Relaxed structures from a DFT study of P at the Σ7 (0001) twist grain boundary in hcp Ru

They can include metastable forms and reference structures, such as a clean host or a free molecule. Learned potentials proposed many of the starting structures, and made any amorphous part.

A slab (PRu251), relaxed in r2SCAN with the first 42 atoms held:
252
Lattice="12.3917 0 0 -6.1959 10.7316 0 0 0 36.44" pbc="T T F"
Ru -0.404 1.616 17.037
Ru 4.999 2.562 17.022
Ru 7.678 3.186 17.038
Ru 5.791 5.193 17.037
Ru -1.197 6.139 17.022
Ru 1.482 6.764 17.038
Ru -0.404 8.771 17.037
Ru 4.999 9.717 17.022
Ru -4.714 10.341 17.038
Ru 4.094 0.047 17.108
Ru 6.776 0.592 17.065
Ru 9.41 1.075 17.054
Ru 2.312 2.092 17.068
Ru 10.29 3.625 17.108
Ru 0.58 4.17 17.065
Ru 3.214 4.652 17.054
Ru 8.508 5.67 17.068
Ru 4.094 7.202 17.108
Ru 6.776 7.747 17.065
Ru -2.982 8.229 17.054
Ru 2.312 9.247 17.068
Ru 2.089 3.521 19.33
Ru 8.285 7.098 19.33
Ru 2.089 10.676 19.33
Ru 5.636 0.456 19.384
Ru 2.968 0.955 19.371
Ru 0.403 1.478 19.4
Ru 10.098 1.994 19.373
Ru 7.394 2.418 19.402
Ru 4.719 3.048 19.416
Ru -0.56 4.034 19.384
Ru 9.164 4.532 19.371
Ru 6.599 5.055 19.4
Ru 3.901 5.571 19.373
Ru 1.198 5.995 19.402
Ru -1.477 6.625 19.416
Ru 5.636 7.611 19.384
Ru 2.968 8.11 19.371
Ru 0.403 8.633 19.4
Ru -2.294 9.148 19.373
Ru -4.998 9.573 19.402
Ru 4.719 10.202 19.416
Ru 8.223 0.066 6.498
Ru 10.877 0.576 6.501
Ru 1.142 1.09 6.5
Ru 3.797 1.601 6.5
Ru 6.454 2.109 6.501
Ru 9.107 2.62 6.499
Ru -0.626 3.132 6.499
Ru 2.027 3.643 6.498
Ru 4.681 4.153 6.501
Ru 7.338 4.668 6.5
Ru -2.399 5.178 6.5
Ru 0.258 5.686 6.501
Ru 2.911 6.197 6.499
Ru 5.57 6.709 6.499
Ru -4.169 7.22 6.498
Ru -1.515 7.73 6.501
Ru 1.142 8.245 6.5
Ru 3.797 8.755 6.5
Ru 6.454 9.264 6.501
Ru -3.285 9.775 6.499
Ru -0.626 10.286 6.499
Ru 4.093 0.066 8.546
Ru 6.748 0.578 8.545
Ru 9.405 1.09 8.544
Ru -0.332 1.6 8.543
Ru 2.324 2.11 8.545
Ru 4.978 2.622 8.542
Ru 7.634 3.133 8.543
Ru -2.102 3.643 8.546
Ru 0.552 4.155 8.545
Ru 3.209 4.667 8.544
Ru 5.864 5.177 8.543
Ru 8.52 5.687 8.545
Ru -1.218 6.199 8.542
Ru 1.439 6.71 8.543
Ru 4.093 7.221 8.546
Ru 6.748 7.732 8.545
Ru -2.987 8.244 8.544
Ru -0.332 8.754 8.543
Ru 2.324 9.265 8.545
Ru 4.978 9.776 8.542
Ru -4.757 10.287 8.543
Ru 8.224 0.066 10.671
Ru 10.879 0.578 10.685
Ru 1.144 1.087 10.682
Ru 3.797 1.598 10.677
Ru 6.453 2.109 10.684
Ru 9.11 2.62 10.678
Ru -0.628 3.133 10.677
Ru 2.028 3.643 10.671
Ru 4.683 4.155 10.685
Ru 7.34 4.664 10.682
Ru -2.399 5.175 10.678
Ru 0.257 5.686 10.684
Ru 2.914 6.198 10.678
Ru 5.568 6.71 10.677
Ru -4.168 7.22 10.671
Ru -1.513 7.732 10.685
Ru 1.144 8.242 10.682
Ru 3.797 8.752 10.678
Ru 6.453 9.263 10.684
Ru -3.282 9.775 10.678
Ru -0.628 10.287 10.677
Ru 4.096 0.064 12.845
Ru 6.751 0.576 12.833
Ru 9.403 1.088 12.836
Ru -0.338 1.599 12.831
Ru 2.326 2.109 12.835
Ru 4.983 2.615 12.829
Ru 7.637 3.139 12.831
Ru -2.1 3.641 12.845
Ru 0.556 4.153 12.834
Ru 3.207 4.665 12.836
Ru 5.858 5.176 12.831
Ru 8.521 5.686 12.835
Ru -1.212 6.193 12.829
Ru 1.441 6.716 12.831
Ru 4.096 7.218 12.845
Ru 6.752 7.731 12.834
Ru -2.989 8.242 12.836
Ru -0.338 8.753 12.831
Ru 2.326 9.263 12.835
Ru 4.984 9.77 12.829
Ru -4.755 10.294 12.831
Ru 8.224 0.059 14.924
Ru 2.028 3.636 14.925
Ru 8.224 7.213 14.925
Ru 10.87 0.562 14.965
Ru 1.134 1.104 14.961
Ru 3.792 1.588 14.96
Ru 6.475 2.106 14.961
Ru 9.116 2.618 14.968
Ru -0.622 3.142 14.961
Ru 4.674 4.139 14.965
Ru 7.33 4.681 14.961
Ru -2.404 5.165 14.96
Ru 0.28 5.684 14.961
Ru 2.92 6.195 14.968
Ru 5.573 6.719 14.961
Ru -1.522 7.716 14.965
Ru 1.134 8.259 14.961
Ru 3.792 8.743 14.96
Ru 6.475 9.261 14.961
Ru -3.276 9.772 14.968
Ru -0.623 10.296 14.961
Ru 1.523 0.43 21.479
Ru 11.259 0.977 21.476
Ru 8.606 1.468 21.478
Ru 5.921 1.978 21.472
Ru 3.271 2.491 21.481
Ru 0.63 3.006 21.468
Ru 10.357 3.515 21.513
Ru 7.72 4.007 21.48
Ru 5.062 4.554 21.478
Ru 2.411 5.043 21.476
Ru -0.273 5.556 21.483
Ru -2.926 6.067 21.476
Ru 6.825 6.586 21.47
Ru 4.163 7.092 21.513
Ru 1.524 7.587 21.477
Ru -1.133 8.134 21.475
Ru -3.787 8.622 21.476
Ru 5.921 9.133 21.474
Ru 3.272 9.644 21.479
Ru 0.629 10.162 21.473
Ru -2.032 10.669 21.514
Ru 5.643 0.445 23.605
Ru 2.991 0.958 23.605
Ru 0.343 1.465 23.606
Ru 10.069 1.98 23.605
Ru 7.411 2.484 23.609
Ru 4.758 3.007 23.611
Ru 2.103 3.515 23.598
Ru -0.552 4.019 23.598
Ru 9.184 4.536 23.608
Ru 6.536 5.045 23.609
Ru 3.877 5.558 23.605
Ru 1.218 6.062 23.602
Ru -1.44 6.586 23.604
Ru -4.094 7.092 23.592
Ru 5.643 7.599 23.605
Ru 2.991 8.116 23.602
Ru 0.341 8.622 23.613
Ru -2.322 9.138 23.605
Ru -4.979 9.639 23.609
Ru 4.757 10.163 23.611
Ru 2.104 10.67 23.596
Ru 0.633 2.999 25.75
Ru 1.514 7.607 25.745
Ru -1.142 8.117 25.744
Ru 1.512 0.448 25.758
Ru 11.249 0.96 25.761
Ru 8.595 1.469 25.764
Ru 5.94 1.979 25.757
Ru 3.279 2.494 25.765
Ru 10.357 3.511 25.756
Ru 7.713 4.027 25.761
Ru 5.051 4.536 25.757
Ru 2.404 5.041 25.751
Ru -0.257 5.558 25.755
Ru -2.919 6.067 25.75
Ru 6.824 6.582 25.762
Ru 4.165 7.09 25.774
Ru -3.796 8.621 25.768
Ru 5.939 9.133 25.759
Ru 3.283 9.645 25.764
Ru 0.627 10.153 25.765
Ru -2.027 10.665 25.77
Ru 5.649 0.445 27.896
Ru 2.993 0.958 27.894
Ru 0.336 1.473 27.903
Ru 10.071 1.983 27.901
Ru 7.414 2.495 27.897
Ru 4.756 2.999 27.898
Ru 2.105 3.51 27.893
Ru -0.552 4.022 27.858
Ru 9.182 4.535 27.895
Ru 6.526 5.043 27.896
Ru 3.871 5.555 27.902
Ru 1.219 6.067 27.86
Ru -1.436 6.581 27.863
Ru -4.09 7.085 27.899
Ru 5.65 7.6 27.895
Ru 2.983 8.113 27.901
Ru 0.336 8.625 27.898
Ru -2.318 9.13 27.902
Ru -4.979 9.65 27.897
Ru 4.756 10.152 27.898
Ru 2.102 10.672 27.893
P -0.265 5.558 29.811
Ru 1.501 0.484 29.94
Ru 11.261 0.956 29.937
Ru 8.609 1.512 29.941
Ru 5.938 1.979 29.935
Ru 3.282 2.5 29.949
Ru 7.722 4.022 29.947
Ru 5.014 4.53 29.939
Ru 6.863 6.573 29.942
Ru 4.167 7.103 29.941
Ru 1.542 7.616 29.95
Ru -3.807 8.617 29.939
Ru 5.938 9.133 29.942
Ru 3.259 9.612 29.942
Ru 0.621 10.148 29.949
Ru -2.001 10.637 29.943
Ru 0.63 2.969 29.951
Ru 10.345 3.484 29.954
Ru 2.437 5.046 29.952
Ru -2.943 6.081 29.952
Ru -1.159 8.146 29.952
